Relaxed structures: P-3m1 SnSe2(0001) on P63/mmc MoSe2(0001)

7 cells of SnSe2(0001) on 9 of MoSe2(0001), with [41-50] along [11-20]; the film is strained by −2.1% and −2.1% in the plane and +2.6% along its normal. The learned potential PET-MAD placed the film on the substrate, for up to three pairs of terminations. DFT then relaxed up to 6 Å on each side of the interface, with the rest of the substrate held and the rest of the film rigid, and the same atoms of each slab alone.

The interface (36 Mo, 128 Se and 28 Sn atoms), relaxed in r2SCAN+rVV10:
192
Lattice="9.9299 0 0 -4.9649 8.5995 0 0 0 64" pbc="T T F"
Se 1.66 0.955 7.713
Se 4.97 0.955 7.713
Se 8.28 0.955 7.713
Se 0.005 3.822 7.713
Se 3.315 3.822 7.713
Se 6.625 3.822 7.713
Se -1.65 6.688 7.713
Se 1.66 6.688 7.713
Se 4.97 6.688 7.713
Mo 0.003 1.91 9.367
Mo 3.313 1.91 9.367
Mo 6.623 1.91 9.367
Mo -1.652 4.777 9.367
Mo 1.658 4.777 9.367
Mo 4.968 4.777 9.367
Mo -3.307 7.643 9.367
Mo 0.003 7.643 9.367
Mo 3.313 7.643 9.367
Se 1.657 0.954 11.016
Se 4.967 0.954 11.016
Se 8.277 0.954 11.016
Se 0.002 3.82 11.016
Se 3.312 3.82 11.016
Se 6.622 3.82 11.016
Se -1.653 6.687 11.016
Se 1.657 6.687 11.016
Se 4.967 6.687 11.016
Se 0 1.911 14.301
Se 3.31 1.911 14.301
Se 6.62 1.911 14.301
Se -1.655 4.777 14.301
Se 1.655 4.777 14.301
Se 4.965 4.777 14.301
Se -3.31 7.644 14.301
Se 0 7.644 14.301
Se 3.31 7.644 14.301
Mo 1.655 0.956 15.96
Mo 4.965 0.956 15.96
Mo 8.275 0.956 15.96
Mo 0 3.822 15.96
Mo 3.31 3.822 15.96
Mo 6.62 3.822 15.96
Mo -1.655 6.689 15.96
Mo 1.655 6.689 15.96
Mo 4.965 6.689 15.96
Se 0 1.911 17.62
Se 3.31 1.911 17.62
Se 6.62 1.911 17.62
Se -1.655 4.777 17.62
Se 1.655 4.777 17.62
Se 4.965 4.777 17.62
Se -3.31 7.644 17.62
Se 0 7.644 17.62
Se 3.31 7.644 17.62
Se 1.655 0.956 20.864
Se 4.965 0.956 20.864
Se 8.275 0.956 20.864
Se 0 3.822 20.864
Se 3.31 3.822 20.864
Se 6.62 3.822 20.864
Se -1.655 6.689 20.864
Se 1.655 6.689 20.864
Se 4.965 6.689 20.864
Mo 0 1.911 22.523
Mo 3.31 1.911 22.523
Mo 6.62 1.911 22.523
Mo -1.655 4.777 22.523
Mo 1.655 4.777 22.523
Mo 4.965 4.777 22.523
Mo -3.31 7.644 22.523
Mo 0 7.644 22.523
Mo 3.31 7.644 22.523
Se 1.655 0.956 24.183
Se 4.965 0.956 24.183
Se 8.275 0.956 24.183
Se 0 3.822 24.183
Se 3.31 3.822 24.183
Se 6.62 3.822 24.183
Se -1.655 6.689 24.183
Se 1.655 6.689 24.183
Se 4.965 6.689 24.183
Se -0.015 1.924 27.42
Se 3.302 1.914 27.422
Se 6.609 1.922 27.43
Se -1.666 4.793 27.429
Se 1.652 4.79 27.423
Se 4.96 4.785 27.43
Se -3.326 7.648 27.428
Se -0.01 7.652 27.431
Se 3.299 7.654 27.43
Mo 1.639 0.964 29.075
Mo 4.956 0.962 29.086
Mo 8.264 0.968 29.084
Mo -0.005 3.837 29.077
Mo 3.304 3.824 29.079
Mo 6.615 3.832 29.09
Mo -1.668 6.702 29.089
Mo 1.647 6.697 29.087
Mo 4.95 6.695 29.089
Se -0.01 1.931 30.726
Se 3.293 1.91 30.729
Se 6.611 1.922 30.747
Se -1.657 4.794 30.744
Se 1.656 4.782 30.732
Se 4.956 4.779 30.746
Se -3.332 7.657 30.741
Se -0.011 7.652 30.747
Se 3.298 7.657 30.746
Se 6.482 0.132 34.172
Se 0.106 1.353 34.193
Se 3.642 2.603 34.189
Se 7.191 3.811 34.17
Se 0.798 5.047 34.186
Se 4.352 6.282 34.17
Se -2.019 7.509 34.173
Sn 2.228 0.951 35.791
Sn 5.776 2.183 35.775
Sn -0.611 3.409 35.787
Sn 2.938 4.64 35.785
Sn 6.483 5.865 35.766
Sn 0.096 7.096 35.779
Sn 3.645 8.32 35.779
Se 4.359 0.546 37.38
Se 7.9 1.768 37.379
Se 1.519 3.001 37.386
Se 5.07 4.231 37.377
Se -1.328 5.456 37.378
Se 2.224 6.684 37.379
Se -4.155 7.902 37.378
Se 6.471 0.127 40.484
Se 0.087 1.356 40.484
Se 3.634 2.584 40.484
Se 7.18 3.813 40.484
Se 0.797 5.041 40.484
Se 4.343 6.27 40.484
Se -2.04 7.498 40.484
Sn 2.212 0.947 42.088
Sn 5.759 2.175 42.088
Sn -0.625 3.404 42.088
Sn 2.922 4.633 42.088
Sn 6.468 5.861 42.088
Sn 0.085 7.089 42.088
Sn 3.631 8.318 42.088
Se 4.34 0.536 43.691
Se 7.886 1.764 43.691
Se 1.503 2.993 43.691
Se 5.049 4.221 43.691
Se -1.334 5.45 43.691
Se 2.212 6.678 43.691
Se -4.171 7.907 43.691
Se 6.471 0.127 46.869
Se 0.087 1.356 46.869
Se 3.634 2.584 46.869
Se 7.18 3.813 46.869
Se 0.797 5.041 46.869
Se 4.343 6.27 46.869
Se -2.04 7.498 46.869
Sn 2.212 0.947 48.472
Sn 5.759 2.175 48.472
Sn -0.625 3.404 48.472
Sn 2.922 4.633 48.472
Sn 6.468 5.861 48.472
Sn 0.085 7.089 48.472
Sn 3.631 8.318 48.472
Se 4.34 0.536 50.076
Se 7.886 1.764 50.076
Se 1.503 2.993 50.076
Se 5.049 4.221 50.076
Se -1.334 5.45 50.076
Se 2.212 6.678 50.076
Se -4.171 7.907 50.076
Se 6.467 0.137 53.146
Se 0.084 1.366 53.146
Se 3.63 2.594 53.146
Se 7.177 3.823 53.146
Se 0.793 5.051 53.146
Se 4.339 6.28 53.146
Se -2.044 7.508 53.146
Sn 2.21 0.961 54.746
Sn 5.756 2.19 54.746
Sn -0.627 3.418 54.746
Sn 2.919 4.647 54.746
Sn 6.465 5.875 54.746
Sn 0.082 7.104 54.746
Sn 3.628 8.332 54.746
Se 4.335 0.551 56.342
Se 7.882 1.78 56.342
Se 1.498 3.008 56.342
Se 5.045 4.237 56.342
Se -1.339 5.465 56.342
Se 2.207 6.694 56.342
Se -4.176 7.922 56.342

The strained slab of P-3m1 SnSe2(0001) alone (56 Se and 28 Sn atoms), relaxed in r2SCAN+rVV10:
84
Lattice="9.9299 0 0 -4.9649 8.5995 0 0 0 35.84" pbc="T T F"
Se 6.48 0.14 6.859
Se 0.096 1.369 6.859
Se 3.643 2.597 6.859
Se 7.189 3.826 6.859
Se 0.806 5.054 6.859
Se 4.352 6.283 6.859
Se -2.032 7.511 6.859
Sn 2.225 0.959 8.454
Sn 5.772 2.187 8.454
Sn -0.612 3.416 8.454
Sn 2.934 4.644 8.454
Sn 6.481 5.873 8.454
Sn 0.097 7.101 8.454
Sn 3.644 8.33 8.454
Se 4.351 0.547 10.054
Se 7.897 1.775 10.054
Se 1.514 3.004 10.054
Se 5.06 4.232 10.054
Se -1.323 5.461 10.054
Se 2.223 6.689 10.054
Se -4.16 7.918 10.054
Se 6.465 0.128 13.123
Se 0.081 1.357 13.123
Se 3.628 2.586 13.123
Se 7.174 3.814 13.123
Se 0.791 5.043 13.123
Se 4.337 6.271 13.123
Se -2.046 7.499 13.123
Sn 2.206 0.948 14.727
Sn 5.753 2.177 14.727
Sn -0.631 3.405 14.727
Sn 2.916 4.634 14.727
Sn 6.462 5.862 14.727
Sn 0.079 7.091 14.727
Sn 3.625 8.319 14.727
Se 4.334 0.537 16.33
Se 7.881 1.765 16.33
Se 1.497 2.994 16.33
Se 5.043 4.222 16.33
Se -1.34 5.451 16.33
Se 2.206 6.679 16.33
Se -4.177 7.908 16.33
Se 6.465 0.128 19.508
Se 0.081 1.357 19.508
Se 3.628 2.586 19.508
Se 7.174 3.814 19.508
Se 0.791 5.043 19.508
Se 4.337 6.271 19.508
Se -2.046 7.499 19.508
Sn 2.206 0.948 21.111
Sn 5.753 2.177 21.111
Sn -0.631 3.405 21.111
Sn 2.916 4.634 21.111
Sn 6.462 5.862 21.111
Sn 0.079 7.091 21.111
Sn 3.625 8.319 21.111
Se 4.334 0.537 22.715
Se 7.881 1.765 22.715
Se 1.497 2.994 22.715
Se 5.043 4.222 22.715
Se -1.34 5.451 22.715
Se 2.206 6.679 22.715
Se -4.177 7.908 22.715
Se 6.461 0.138 25.785
Se 0.078 1.367 25.785
Se 3.624 2.595 25.785
Se 7.171 3.824 25.785
Se 0.787 5.052 25.785
Se 4.334 6.281 25.785
Se -2.05 7.509 25.785
Sn 2.204 0.962 27.385
Sn 5.75 2.191 27.385
Sn -0.633 3.419 27.385
Sn 2.913 4.648 27.385
Sn 6.459 5.876 27.385
Sn 0.076 7.105 27.385
Sn 3.622 8.334 27.385
Se 4.33 0.552 28.981
Se 7.876 1.781 28.981
Se 1.492 3.009 28.981
Se 5.039 4.238 28.981
Se -1.345 5.466 28.981
Se 2.202 6.695 28.981
Se -4.182 7.923 28.981
